Relaxed point defects in InTe (P-6m2)

Each is one defect in a periodic cell, named by the atoms that it adds and removes. Nearby atoms may have rearranged, and its site needn't be the most stable one. Unless it was free, the lattice is the bulk crystal's, which may come from another functional.

One In vacancy (In27Te28, charge +1), relaxed in r2SCAN+rVV10:
55
Lattice="8.6235 7.4681 0 -2.1559 11.2022 0 0 0 17.7731" pbc="T T T"
In 2.125 3.68 1.537
In -0.032 7.394 1.528
In 4.305 7.416 1.514
In 6.477 11.147 1.54
In 2.131 11.166 1.494
In 4.292 14.888 1.511
In 6.455 18.639 1.53
Te 4.279 4.925 2.902
Te 2.124 8.672 2.868
Te 6.441 8.662 2.92
Te -0.014 12.394 2.921
Te 4.286 12.393 2.887
Te 6.432 16.142 2.902
Te -0.022 4.927 2.957
Te -0.001 0.102 6.011
Te 0 7.388 6.034
Te 4.243 7.406 5.993
Te 4.28 14.846 5.977
Te 2.249 11.223 6.05
Te 6.785 10.943 6.698
Te 1.819 3.422 6.788
In 6.525 6.208 7.217
In -0.023 9.983 7.212
In 6.439 13.665 7.401
In 2.149 6.192 7.461
In 4.303 9.857 7.45
In 2.224 13.671 7.514
In 0.049 2.876 9.185
In 6.431 6.315 9.998
In 0.084 10.104 10.012
In 2.197 6.397 10.237
In 4.325 10.042 10.233
In 6.458 13.883 10.193
In 2.231 13.849 10.294
Te 0.001 0.456 10.843
Te 6.668 11.267 11.247
Te 1.994 3.792 11.308
Te -0.009 7.697 11.513
Te 4.387 7.551 11.594
Te 2.154 11.312 11.564
Te 4.362 15.166 11.616
Te -0.012 4.914 15.115
Te 4.279 4.902 15.124
Te 2.145 8.645 15.12
Te 6.466 8.655 15.118
Te -0.026 12.394 15.1
Te 4.325 12.382 15.115
Te 6.467 16.135 15.117
In 2.138 3.661 16.516
In -0.004 7.399 16.507
In 4.317 7.4 16.496
In 2.149 11.15 16.474
In 6.48 11.135 16.517
In 4.317 14.878 16.486
In 6.471 18.614 16.515

One In vacancy (In27Te28, charge -1), relaxed in r2SCAN+rVV10:
55
Lattice="8.6235 7.4681 0 -2.1559 11.2022 0 0 0 17.7731" pbc="T T T"
In 2.13 3.71 1.389
In -0.007 7.439 1.39
In 4.324 7.463 1.391
In 8.62 7.478 1.389
In 2.139 11.208 1.39
In 6.482 11.179 1.391
In 4.304 14.93 1.389
Te -0.014 4.959 2.807
Te 4.279 4.961 2.768
Te 2.143 8.707 2.755
Te 6.462 8.704 2.809
Te -0.021 12.439 2.808
Te 4.314 12.432 2.767
Te 6.458 16.186 2.766
Te -0.013 7.495 6.044
Te 4.319 14.948 5.994
Te 4.302 7.454 6.064
Te 2.185 11.242 6.054
Te 0 0.287 6.636
Te 6.704 11.078 6.63
Te 1.928 3.583 6.65
In 6.44 6.172 7.487
In 2.144 6.288 7.493
In 0.075 9.945 7.487
In 4.269 9.934 7.491
In 2.249 13.705 7.495
In 6.453 13.767 7.484
In 0.024 2.481 8.875
In 6.439 6.173 10.269
In 2.146 6.29 10.268
In 0.076 9.944 10.266
In 4.27 9.936 10.266
In 2.25 13.708 10.263
In 6.453 13.768 10.269
Te 0.001 0.288 11.115
Te 1.928 3.585 11.107
Te 6.704 11.079 11.126
Te -0.016 7.494 11.712
Te 4.304 7.457 11.696
Te 2.184 11.243 11.702
Te 4.321 14.95 11.763
Te -0.014 4.959 14.959
Te 4.279 4.961 14.998
Te 2.143 8.706 15.012
Te 6.462 8.705 14.96
Te -0.021 12.441 14.958
Te 4.314 12.431 15.001
Te 6.457 16.186 14.999
In 2.13 3.711 16.378
In -0.008 7.439 16.376
In 4.324 7.462 16.377
In 8.62 7.478 16.377
In 2.138 11.208 16.376
In 6.483 11.179 16.378
In 4.304 14.93 16.377

One In vacancy (In27Te28, charge -3), relaxed in r2SCAN+rVV10:
55
Lattice="8.6235 7.4681 0 -2.1559 11.2022 0 0 0 17.7731" pbc="T T T"
In 2.143 3.658 1.372
In -0.092 7.467 1.391
In 4.327 7.487 1.381
In 6.42 11.116 1.385
In 2.114 11.25 1.372
In 4.336 14.932 1.393
Te 6.523 8.632 2.649
Te -0.165 12.339 2.562
Te 6.423 16.319 2.594
Te -0.034 4.944 2.729
Te 4.271 4.967 2.739
Te 2.11 8.712 2.714
Te 4.295 12.437 2.778
Te -2.125 11.217 6.05
Te 2.183 3.737 6.059
Te 0.019 7.482 6.067
Te 4.339 7.483 6.056
Te 2.175 11.217 6.075
Te 6.5 11.207 6.063
Te 4.347 14.953 6.061
In 6.508 6.243 7.448
In 0.038 2.493 7.458
In 2.19 6.232 7.457
In 0.023 9.97 7.459
In 4.347 9.967 7.453
In 2.197 13.712 7.456
In 6.501 13.694 7.458
In 6.51 6.242 10.244
In 4.356 9.966 10.248
In 0.041 2.489 10.252
In 2.199 6.227 10.256
In 0.024 9.97 10.251
In 2.203 13.71 10.251
In 6.507 13.694 10.251
Te 0.025 7.482 11.644
Te 2.183 11.214 11.632
Te 6.504 11.207 11.649
Te 4.353 14.958 11.645
Te 2.188 3.729 11.654
Te 4.349 7.482 11.652
Te -2.132 11.211 11.662
Te -0.035 4.962 15.013
Te 4.282 4.98 15.002
Te 2.106 8.715 15.023
Te 4.299 12.45 14.957
Te 6.525 8.642 15.09
Te -0.16 12.357 15.152
Te 6.426 16.325 15.167
In 2.147 3.678 16.359
In -0.083 7.474 16.38
In 4.324 7.499 16.365
In 6.422 11.13 16.358
In 2.118 11.259 16.35
In 4.332 14.936 16.371
In 8.589 7.492 17.674

One In vacancy (In27Te28, charge -2, atomic moments summing to 0.6 μB), relaxed in r2SCAN+rVV10:
55
Lattice="8.6235 7.4681 0 -2.1559 11.2022 0 0 0 17.7731" pbc="T T T"
In 2.131 3.732 1.369
In -0.018 7.434 1.377
In 4.251 7.457 1.377
In 2.171 11.215 1.366
In 6.406 11.208 1.378
In 4.275 14.88 1.381
Te -0.22 12.305 2.349
Te 6.595 8.598 2.387
Te 6.422 16.384 2.358
Te -0.044 4.956 2.783
Te 4.27 4.958 2.777
Te 2.114 8.724 2.775
Te 4.279 12.434 2.842
Te -2.125 11.218 6.033
Te 2.186 3.735 6.075
Te 0.019 7.487 6.075
Te 4.353 7.487 6.062
Te 2.17 11.22 6.078
Te 6.503 11.201 6.071
Te 4.362 14.958 6.067
In 0.038 2.483 7.463
In 2.197 6.238 7.452
In 6.522 6.245 7.453
In 0.017 9.978 7.461
In 4.346 9.972 7.456
In 2.208 13.711 7.458
In 6.507 13.692 7.464
In 6.52 6.249 10.246
In 4.348 9.975 10.247
In 0.039 2.483 10.254
In 2.199 6.242 10.252
In 0.015 9.981 10.251
In 2.21 13.714 10.25
In 6.508 13.696 10.255
Te 2.189 3.741 11.635
Te 0.024 7.49 11.639
Te 4.354 7.49 11.644
Te 2.174 11.22 11.629
Te 6.501 11.202 11.644
Te 4.36 14.966 11.644
Te -2.132 11.215 11.68
Te 4.282 12.44 14.894
Te -0.044 4.963 14.955
Te 4.275 4.965 14.963
Te 2.118 8.722 14.961
Te 6.595 8.6 15.349
Te -0.214 12.312 15.361
Te 6.424 16.378 15.378
In 2.133 3.735 16.362
In -0.011 7.435 16.37
In 4.25 7.459 16.371
In 2.173 11.217 16.359
In 6.408 11.214 16.36
In 4.272 14.881 16.368
In 6.451 18.652 17.722

One Te vacancy (In28Te27, charge +2), relaxed in r2SCAN+rVV10:
55
Lattice="8.6235 7.4681 0 -2.1559 11.2022 0 0 0 17.7731" pbc="T T T"
In 2.132 3.723 1.349
In -0.022 7.466 1.354
In 4.3 7.468 1.361
In 8.603 7.463 1.361
In 2.128 11.197 1.37
In 6.449 11.192 1.359
In 4.293 14.934 1.364
Te -0.028 4.975 2.737
Te 4.277 4.972 2.736
Te 2.128 8.702 2.743
Te 4.286 12.44 2.746
Te 6.446 8.707 2.755
Te -0.039 12.443 2.753
Te 6.441 16.181 2.751
Te 2.174 3.704 6.024
Te -0.01 7.502 6.023
Te 4.351 7.466 6.036
Te 2.204 11.224 6.042
Te 6.512 11.205 6.033
Te 4.33 14.955 6.04
In 2.165 6.223 7.437
In 4.391 9.954 7.479
In 2.168 13.682 7.491
In 6.477 13.731 7.481
In 0.031 3.023 7.684
In 6.048 5.964 7.695
In 0.476 9.729 7.661
In 2.176 6.228 10.259
In 4.345 9.966 10.272
In 2.186 13.694 10.285
In 6.483 13.7 10.275
In 0.034 2.554 10.439
In 0.062 9.937 10.42
In 6.44 6.212 10.451
Te -2.135 11.214 11.649
Te 2.229 3.774 11.702
Te 0.013 7.424 11.686
Te 4.272 7.507 11.699
Te 2.211 11.226 11.692
Te 6.446 11.233 11.697
Te 4.333 14.902 11.707
Te -0.027 4.972 14.96
Te 4.291 4.978 14.972
Te 2.13 8.711 14.967
Te 6.445 8.702 14.971
Te -0.028 12.435 14.965
Te 4.277 12.435 14.979
Te 6.436 16.176 14.972
In 2.137 3.727 16.339
In -0.016 7.461 16.343
In 6.451 11.197 16.347
In 4.294 7.465 16.352
In 8.608 7.461 16.355
In 2.131 11.192 16.359
In 4.291 14.926 16.354

One Te vacancy (In28Te27, charge -2), relaxed in r2SCAN+rVV10:
55
Lattice="8.6235 7.4681 0 -2.1559 11.2022 0 0 0 17.7731" pbc="T T T"
In 1.725 3.304 1.438
In 4.281 7.287 1.376
In -0.02 7.485 1.411
In 4.305 14.975 1.39
In 6.262 11.14 1.476
In -1.405 11.712 1.486
In 1.552 11.192 1.567
Te 4.07 4.728 2.641
Te 6.558 8.55 2.6
Te 6.493 16.406 2.645
Te 4.044 12.454 2.695
Te -0.193 5.007 2.778
Te 2.202 8.596 2.78
Te 0.029 0.027 6.09
Te 2.159 3.738 6.11
Te -0.001 7.482 6.097
Te 4.339 7.476 6.064
Te 2.145 11.224 6.096
Te 6.474 11.211 6.088
Te 4.32 14.945 6.08
In 0.009 2.502 7.5
In 6.492 6.232 7.465
In 2.183 6.256 7.468
In 0.014 9.966 7.496
In 4.328 9.961 7.459
In 2.177 13.71 7.497
In 6.476 13.698 7.487
In 4.341 9.964 10.245
In 0.022 2.498 10.282
In 2.19 6.237 10.257
In 6.499 6.231 10.254
In 0.026 9.969 10.279
In 2.189 13.704 10.288
In 6.493 13.694 10.276
Te 4.34 7.483 11.647
Te 2.173 3.761 11.656
Te 0.024 7.477 11.654
Te -2.146 11.208 11.662
Te 2.192 11.204 11.652
Te 6.478 11.201 11.662
Te 4.343 14.956 11.668
Te 0.084 12.49 14.873
Te -0.055 4.983 14.99
Te 4.328 4.966 14.952
Te 2.178 8.717 14.977
Te 4.343 12.457 14.974
Te 6.532 8.7 15.131
Te 6.505 16.262 15.073
In 2.148 3.741 16.416
In 4.308 7.431 16.37
In 0.051 7.466 16.389
In 4.336 14.945 16.367
In 2.18 11.238 16.505
In 6.444 11.231 16.455
In -1.945 11.296 16.507

One Te vacancy (In28Te27, charge -4), relaxed in r2SCAN+rVV10:
55
Lattice="8.6235 7.4681 0 -2.1559 11.2022 0 0 0 17.7731" pbc="T T T"
In 4.243 7.361 1.366
In 6.384 11.134 1.405
In -0.039 7.532 1.461
In -1.577 11.577 1.467
In 4.322 14.923 1.461
In 1.865 3.079 1.563
In 1.532 11.484 1.697
Te 4.095 4.786 2.621
Te 6.496 8.583 2.629
Te -0.086 4.988 2.711
Te 2.18 8.716 2.747
Te 4.244 12.4 2.736
Te 6.435 16.357 2.773
Te -0.011 7.496 6.023
Te 4.342 7.479 6.048
Te 4.371 14.949 6.02
Te 0.052 0.043 6.08
Te 2.154 3.755 6.055
Te 2.158 11.248 6.075
Te 6.496 11.194 6.055
In 6.495 6.228 7.428
In 2.169 6.276 7.446
In 6.503 13.69 7.432
In 0.037 2.524 7.476
In 0.044 9.965 7.467
In 4.336 9.977 7.471
In 2.192 13.773 7.472
In 6.452 6.223 10.226
In 6.503 13.706 10.228
In 0.055 2.519 10.265
In 2.265 6.206 10.257
In 0.075 9.941 10.267
In 4.32 9.95 10.293
In 2.17 13.647 10.294
Te 0.044 7.436 11.626
Te -2.143 11.188 11.588
Te 6.505 11.223 11.64
Te 4.348 14.944 11.637
Te 2.179 3.744 11.706
Te 4.367 7.468 11.738
Te 2.179 11.171 11.746
Te 0.066 12.468 14.84
Te 6.379 8.729 14.927
Te 4.323 4.932 15.039
Te 2.123 8.701 14.969
Te 4.302 12.466 14.989
Te -0.017 4.987 15.086
Te 6.46 16.247 15.072
In 4.271 7.452 16.349
In 0.065 0.203 16.416
In -0.005 7.524 16.44
In 6.42 11.189 16.385
In 4.353 14.922 16.432
In 2.164 3.649 16.523
In 2.125 11.218 16.576

One Te vacancy (In28Te27, charge -1, atomic moments summing to 0.6 μB), relaxed in r2SCAN+rVV10:
55
Lattice="8.6235 7.4681 0 -2.1559 11.2022 0 0 0 17.7731" pbc="T T T"
In 1.864 3.295 1.403
In 4.282 7.333 1.408
In 0.009 7.439 1.43
In 4.319 15.026 1.427
In 6.299 11.141 1.48
In 1.634 11.288 1.497
In -1.513 11.636 1.46
Te 4.081 4.761 2.691
Te 6.579 8.56 2.652
Te 4.086 12.48 2.703
Te 6.547 16.392 2.679
Te -0.102 4.922 2.774
Te 2.176 8.696 2.765
Te 0.036 0.032 6.097
Te 2.168 3.728 6.11
Te 0.01 7.486 6.088
Te 4.339 7.481 6.058
Te 2.152 11.224 6.094
Te 6.485 11.215 6.084
Te 4.331 14.948 6.081
In 0.013 2.508 7.502
In 2.187 6.25 7.455
In 6.493 6.238 7.456
In 0.022 9.965 7.492
In 4.338 9.966 7.452
In 2.188 13.707 7.491
In 6.49 13.702 7.477
In 2.195 6.25 10.243
In 6.494 6.242 10.243
In 4.352 9.969 10.238
In 0.024 2.508 10.283
In 0.033 9.97 10.274
In 2.195 13.707 10.277
In 6.503 13.701 10.263
Te 2.182 3.772 11.64
Te 0.03 7.478 11.648
Te 4.339 7.49 11.642
Te -2.147 11.209 11.647
Te 2.201 11.207 11.64
Te 4.347 14.963 11.647
Te 6.478 11.215 11.66
Te 0.014 12.458 14.822
Te -0.064 4.957 15.031
Te 4.288 4.958 15.007
Te 2.145 8.714 15.03
Te 6.487 8.688 15.108
Te 4.29 12.46 15.056
Te 6.486 16.221 15.066
In 2.126 3.66 16.372
In 0.015 7.442 16.417
In 4.293 7.436 16.404
In 2.076 11.245 16.435
In 4.32 14.969 16.413
In 6.422 11.198 16.466
In -2.014 11.265 16.465

One interstitial In atom (In29Te28, charge +1), relaxed in r2SCAN+rVV10:
57
Lattice="8.6235 7.4681 0 -2.1559 11.2022 0 0 0 17.7731" pbc="T T T"
In 8.481 7.404 1.237
In 4.273 7.617 1.227
In 2.11 3.794 1.265
In 2.134 11.176 1.257
In 6.598 11.153 1.257
In 4.344 14.975 1.277
In -0.022 7.484 1.365
Te 4.294 5.09 2.582
Te -0.105 12.432 2.555
Te 4.372 12.411 2.571
Te 6.43 8.71 2.706
Te 2.128 8.75 2.731
Te 6.437 16.194 2.75
Te 0.002 4.987 2.753
In 2.147 13.686 4.334
Te 0.019 7.465 6.144
Te 4.332 7.467 6.134
Te -2.154 11.192 6.132
Te 6.488 11.184 6.129
Te 2.159 3.72 6.343
Te 2.165 11.188 6.346
Te 4.312 14.915 6.351
In -0.053 2.424 7.597
In 2.189 6.303 7.581
In 6.478 6.298 7.592
In -0.068 9.913 7.59
In 4.411 9.913 7.59
In 6.564 13.625 7.577
In 2.164 13.672 7.814
In 2.186 6.24 10.35
In 6.512 13.665 10.349
In 0.004 2.464 10.375
In 6.493 6.245 10.369
In -0.001 9.942 10.36
In 4.355 9.939 10.366
In 2.174 13.687 10.552
Te 2.12 3.767 11.748
Te 0.019 7.457 11.72
Te 4.323 7.457 11.745
Te 2.169 11.138 11.746
Te 6.478 11.201 11.744
Te 4.383 14.959 11.737
Te -2.132 11.191 11.756
Te 6.454 8.717 14.846
Te -0.017 5.02 14.909
Te 4.301 4.979 14.927
Te 2.092 8.699 14.904
Te 4.302 12.438 14.949
Te -0.038 12.456 14.939
Te 6.472 16.147 14.899
In 8.573 7.434 16.241
In 4.298 7.505 16.229
In 2.128 3.76 16.274
In 2.133 11.185 16.266
In 6.497 11.174 16.26
In 4.319 14.945 16.284
In -0.02 7.469 16.356

One interstitial In atom (In29Te28, charge +3), relaxed in r2SCAN+rVV10:
57
Lattice="8.6235 7.4681 0 -2.1559 11.2022 0 0 0 17.7731" pbc="T T T"
In 4.393 14.97 1.126
In 2.079 3.778 1.153
In 2.124 11.102 1.152
In -0.006 7.457 1.343
In 6.598 11.153 1.344
In 8.534 7.393 1.362
In 4.282 7.585 1.359
Te 4.318 4.911 2.517
Te 0.036 12.481 2.546
Te 4.259 12.46 2.481
Te 6.421 16.118 2.743
Te 0.058 4.976 2.761
Te 6.451 8.708 2.789
Te 2.103 8.756 2.756
In 2.182 13.69 4.425
Te 0.009 7.482 6.129
Te 4.307 7.504 6.116
Te 6.515 11.212 6.089
Te 6.447 18.647 6.132
Te 2.256 3.701 6.374
Te 2.145 11.304 6.377
Te 4.238 14.871 6.394
In 4.426 9.967 7.544
In -0.035 2.429 7.551
In 2.18 6.332 7.566
In 6.432 6.3 7.562
In -0.081 9.919 7.577
In 6.576 13.623 7.575
In 2.161 13.689 7.989
In 0.013 2.51 10.342
In 4.33 9.98 10.335
In 2.168 6.232 10.353
In 6.469 6.213 10.351
In 0.013 9.972 10.365
In 6.483 13.679 10.365
In 2.166 13.699 10.716
Te 0.002 7.479 11.703
Te 4.322 7.485 11.686
Te 8.619 7.487 11.686
Te 6.467 11.191 11.719
Te 2.079 3.793 11.796
Te 2.167 11.114 11.799
Te 4.404 14.985 11.804
Te -0.087 5.005 14.887
Te 4.292 5.013 14.878
Te 2.142 8.628 14.906
Te -0.055 12.434 14.88
Te 4.314 12.403 14.895
Te 6.515 16.23 14.913
Te 6.44 8.693 14.988
In 4.329 14.941 16.14
In 2.113 3.754 16.161
In 2.124 11.156 16.165
In 0.007 0.009 16.333
In 4.288 7.441 16.333
In -0.012 7.45 16.332
In 6.461 11.2 16.318

One interstitial In atom (In29Te28, charge -1), relaxed in r2SCAN+rVV10:
57
Lattice="8.6235 7.4681 0 -2.1559 11.2022 0 0 0 17.7731" pbc="T T T"
In 1.5 13.87 0.517
In 1.962 5.493 0.596
In 0.049 0.043 1.423
In 4.422 7.511 1.41
In 6.524 11.219 1.374
In 4.431 14.952 1.399
In 2.142 10.907 1.532
In -0.221 7.635 1.582
Te 4.257 4.914 2.621
Te 4.307 12.397 2.726
Te 0.057 12.466 2.734
Te -0.02 5.017 2.752
Te 6.528 8.776 2.828
Te 2.183 8.504 2.957
Te 6.305 16.33 3.019
Te 2.211 3.698 6.091
Te 0.036 7.43 6.127
Te 4.374 7.416 6.097
Te -2.095 11.193 6.109
Te 2.211 11.167 6.092
Te 6.532 11.174 6.074
Te 4.339 14.884 6.114
In 0.06 2.474 7.49
In 2.219 6.179 7.478
In 6.54 6.183 7.478
In 0.062 9.929 7.484
In 4.386 9.924 7.46
In 2.196 13.642 7.499
In 6.51 13.639 7.488
In 4.376 9.915 10.247
In 0.042 2.448 10.275
In 2.211 6.185 10.259
In 6.522 6.183 10.262
In 0.046 9.931 10.264
In 2.207 13.647 10.28
In 6.516 13.642 10.269
Te 0.045 7.438 11.63
Te 4.356 7.43 11.643
Te 2.212 11.149 11.645
Te 2.194 3.697 11.655
Te -2.12 11.162 11.659
Te 6.503 11.158 11.665
Te 4.361 14.896 11.652
Te -0.165 5.061 14.89
Te -0.051 12.238 14.906
Te 4.312 4.953 14.966
Te 6.46 8.648 15
Te 2.121 8.683 15.02
Te 6.479 16.097 15.027
Te 4.252 12.362 15.054
In 1.965 3.614 16.138
In 4.253 7.419 16.394
In 6.471 11.14 16.37
In 4.274 14.875 16.389
In 6.428 18.564 16.401
In 0.061 7.432 16.531
In 2.111 11.172 16.499

One interstitial In atom (In29Te28, charge -3), relaxed in r2SCAN+rVV10:
57
Lattice="8.6235 7.4681 0 -2.1559 11.2022 0 0 0 17.7731" pbc="T T T"
In 2.151 3.793 1.33
In 6.388 11.242 1.342
In -0.011 0.079 1.363
In -0.003 7.499 1.374
In 4.271 7.552 1.402
In 2.127 11.308 1.4
In 4.269 15.015 1.4
Te -0.051 4.984 2.711
Te 6.463 16.257 2.733
Te 4.252 5.041 2.788
Te 2.099 8.782 2.787
Te 6.448 8.77 2.768
Te 4.293 12.52 2.803
Te -0.057 12.551 2.783
Te -0.162 7.174 5.744
Te 8.583 7.578 5.652
Te 6.125 11.122 5.961
Te 4.23 14.894 6.108
Te 4.224 7.406 6.166
Te 1.816 10.996 6.176
Te 2.11 3.581 6.288
In 6.684 6.298 7.272
In -0.352 2.399 7.376
In 1.921 6.224 7.422
In -0.524 9.528 7.396
In 6.384 13.586 7.368
In 4.032 9.924 7.51
In 4.395 4.208 8.275
In 0.601 12.47 8.363
In 0.243 2.196 10.124
In 6.607 6.154 10.081
In 2.256 6.078 10.209
In 0.218 9.931 10.202
In 6.655 13.624 10.156
In 4.375 9.915 10.285
In 2.335 13.458 10.472
Te 4.43 7.348 11.534
Te 6.638 11.097 11.496
Te 0.104 7.363 11.636
Te 4.525 14.896 11.595
Te 2.202 3.634 11.687
Te -2.086 11.027 11.656
Te 2.355 11.038 11.961
Te 4.333 5.001 14.892
Te 4.293 12.52 14.902
Te 0.018 4.997 14.96
Te 2.174 8.697 14.973
Te 6.431 8.751 14.996
Te 0.026 12.442 14.951
Te 6.47 16.215 15.027
In 2.207 3.744 16.315
In 6.433 11.288 16.33
In 0.002 0.071 16.353
In 4.31 7.427 16.39
In 0.021 7.477 16.366
In 2.211 11.201 16.362
In 4.29 14.958 16.384

One interstitial In atom (In29Te28, charge +2, atomic moments summing to 0.6 μB), relaxed in r2SCAN+rVV10:
57
Lattice="8.6235 7.4681 0 -2.1559 11.2022 0 0 0 17.7731" pbc="T T T"
In 2.094 3.778 1.207
In 2.133 11.128 1.201
In 4.366 14.964 1.197
In 8.506 7.392 1.293
In -0.012 7.464 1.343
In 4.28 7.6 1.277
In 6.601 11.144 1.281
Te 4.306 4.998 2.54
Te -0.032 12.448 2.545
Te 4.318 12.427 2.519
Te 0.023 4.975 2.749
Te 2.118 8.739 2.738
Te 6.439 8.705 2.739
Te 6.431 16.149 2.737
In 2.169 13.684 4.382
Te 4.319 7.493 6.136
Te 6.498 11.208 6.12
Te 6.457 18.657 6.139
Te 0.012 7.477 6.154
Te 2.206 3.72 6.356
Te 2.152 11.251 6.368
Te 4.279 14.903 6.368
In -0.043 2.434 7.577
In 2.187 6.322 7.588
In 6.455 6.304 7.588
In -0.077 9.923 7.596
In 4.417 9.948 7.579
In 6.562 13.63 7.593
In 2.164 13.693 7.895
In 0.008 2.5 10.361
In 2.176 6.241 10.366
In 6.484 6.237 10.372
In 0.003 9.965 10.375
In 4.339 9.966 10.361
In 6.492 13.68 10.374
In 2.171 13.703 10.627
Te 0.008 0.019 11.728
Te 0.008 7.475 11.722
Te 4.322 7.479 11.725
Te 6.473 11.2 11.74
Te 2.102 3.783 11.779
Te 2.166 11.139 11.776
Te 4.388 14.98 11.783
Te -0.046 5.002 14.886
Te 4.296 4.985 14.898
Te 2.116 8.66 14.895
Te 6.453 8.695 14.905
Te -0.042 12.437 14.9
Te 4.306 12.413 14.914
Te 6.493 16.184 14.904
In 2.121 3.746 16.216
In 2.13 11.162 16.213
In 4.324 14.933 16.209
In -0.014 7.45 16.332
In 4.294 7.468 16.265
In 6.481 11.179 16.27
In 6.452 18.654 16.282

One interstitial Te atom (In28Te29, charge +2), relaxed in r2SCAN+rVV10:
57
Lattice="8.6235 7.4681 0 -2.1559 11.2022 0 0 0 17.7731" pbc="T T T"
In 8.233 7.301 1.154
In 2.384 11.055 1.182
In 2.108 4.101 1.277
In 4.286 7.506 1.392
In -0.06 7.553 1.385
In 6.442 11.244 1.377
In 4.255 14.927 1.364
Te -0.103 12.458 1.901
Te 4.287 5.008 2.792
Te -0.064 5.054 2.792
Te 2.124 8.745 2.789
Te 6.436 8.758 2.789
Te 4.246 12.453 2.78
Te 6.37 16.214 2.779
Te -0.02 11.517 4.567
Te 2.212 3.785 6.124
Te 0.02 7.499 6.143
Te 6.543 11.207 6.149
Te 4.354 14.892 6.096
Te 4.341 7.444 6.154
Te 2.308 11.185 6.426
Te 8.61 7.502 6.501
In 6.509 13.7 7.549
In 0.098 2.685 7.638
In 6.321 6.04 7.615
In 2.165 6.236 7.556
In 4.582 9.832 7.649
In 2.187 13.814 7.597
In 0.098 9.818 7.744
In 2.168 6.222 10.339
In 6.512 13.708 10.332
In 0.076 2.555 10.405
In 6.523 6.21 10.405
In 4.374 9.971 10.427
In 2.182 13.75 10.371
In 0.056 9.94 10.499
Te 0.021 0.045 11.725
Te 4.333 7.451 11.703
Te 6.521 11.241 11.742
Te 2.217 11.255 11.738
Te 4.359 14.928 11.738
Te 2.208 3.775 11.788
Te 0.026 7.433 11.767
Te 2.111 8.658 14.911
Te 6.352 8.788 14.904
Te 4.314 12.493 14.924
Te 6.428 16.137 14.908
Te -0.07 5.025 14.972
Te 4.325 5.026 14.961
Te -0.051 12.474 15.051
In 8.478 7.44 16.18
In 2.195 11.159 16.2
In 2.133 3.833 16.285
In -0.038 7.511 16.368
In 4.283 7.5 16.368
In 6.434 11.229 16.363
In 4.288 14.945 16.354

One interstitial Te atom (In28Te29, charge +4), relaxed in r2SCAN+rVV10:
57
Lattice="8.6235 7.4681 0 -2.1559 11.2022 0 0 0 17.7731" pbc="T T T"
In 2.082 3.811 1.22
In 2.169 11.121 1.226
In 4.373 14.94 1.238
In 4.251 7.664 1.336
In 6.314 18.521 1.341
In -0.009 7.463 1.419
In 6.647 11.137 1.354
Te 4.307 4.96 2.628
Te -0.007 12.466 2.573
Te 4.306 12.432 2.654
Te 0.039 4.97 2.834
Te 6.453 8.694 2.795
Te 2.114 8.762 2.825
Te 6.417 16.127 2.823
Te 2.106 13.674 4.406
Te 8.579 7.433 6.022
Te 0.001 7.508 6.049
Te 4.307 7.528 6.026
Te 6.552 11.215 6.037
Te 2.134 11.309 6.343
Te 4.214 14.864 6.347
Te 2.25 3.691 6.351
In -0.055 2.365 7.516
In 6.412 6.333 7.501
In 2.183 6.385 7.486
In -0.154 9.924 7.531
In 4.468 9.968 7.484
In 6.601 13.622 7.513
In 2.163 13.684 7.999
In 0.035 2.483 10.317
In 2.176 6.199 10.277
In 6.475 6.217 10.3
In 0.011 9.996 10.324
In 4.302 9.982 10.282
In 6.464 13.695 10.311
In 2.166 13.701 10.731
Te 0.022 7.473 11.603
Te 4.306 7.482 11.614
Te 6.469 11.19 11.63
Te 8.613 7.475 11.668
Te 2.066 3.804 11.774
Te 2.166 11.104 11.778
Te 4.413 15.004 11.772
Te -0.062 5.009 14.946
Te 4.311 4.975 14.911
Te -0.007 12.444 14.931
Te 4.317 12.427 14.911
Te 2.128 8.645 14.954
Te 6.466 8.704 15.043
Te 6.515 16.179 14.961
In 2.128 3.757 16.231
In 2.167 11.165 16.235
In 4.332 14.929 16.242
In 4.288 7.416 16.309
In -2.103 11.187 16.313
In 6.445 11.228 16.331
In 0.001 7.449 16.406

One interstitial Te atom (In28Te29, charge -2), loosely relaxed in r2SCAN+rVV10:
57
Lattice="8.6235 7.4681 0 -2.1559 11.2022 0 0 0 17.7731" pbc="T T T"
In 4.382 7.408 1.353
In -0.099 7.46 1.36
In 1.934 11.112 1.382
In -2.049 11.16 1.397
In 6.541 11.21 1.372
In 4.181 14.829 1.373
In 2.116 4.526 1.623
Te 2.158 8.543 2.711
Te 6.533 8.725 2.706
Te 4.213 12.298 2.652
Te 6.31 16.093 2.746
Te -0.234 5.117 3.024
Te 4.495 5.056 3.002
Te -0.033 12.025 3.16
Te 2.189 3.678 6.109
Te 4.339 7.435 6.136
Te 2.212 11.139 6.098
Te 6.503 11.142 6.109
Te 4.354 14.86 6.131
Te 6.468 18.61 6.108
Te 0.037 7.443 6.157
In 0.038 2.425 7.495
In 2.206 6.162 7.51
In 6.495 6.166 7.51
In 0.04 9.947 7.491
In 4.36 9.923 7.515
In 2.197 13.621 7.493
In 6.518 13.621 7.508
In 0.042 2.426 10.28
In 2.207 6.156 10.29
In 6.496 6.162 10.288
In 0.042 9.94 10.273
In 4.364 9.917 10.281
In 2.19 13.62 10.273
In 6.513 13.62 10.285
Te 0.034 7.444 11.625
Te 2.19 3.668 11.676
Te 4.342 7.43 11.662
Te -2.143 11.143 11.667
Te 2.205 11.142 11.674
Te 6.511 11.14 11.676
Te 4.341 14.854 11.652
Te -0.034 12.02 14.622
Te 4.396 5.015 14.793
Te -0.149 5.078 14.76
Te 2.159 8.568 15.001
Te 6.555 8.749 15.028
Te 6.259 16.093 14.978
Te 4.235 12.304 15.108
In 4.404 7.418 16.334
In -0.134 7.48 16.316
In -2.073 11.125 16.353
In 1.97 11.092 16.36
In 6.582 11.229 16.373
In 4.124 14.838 16.375
In 2.107 4.99 16.537
Te 2.101 2.426 17.646
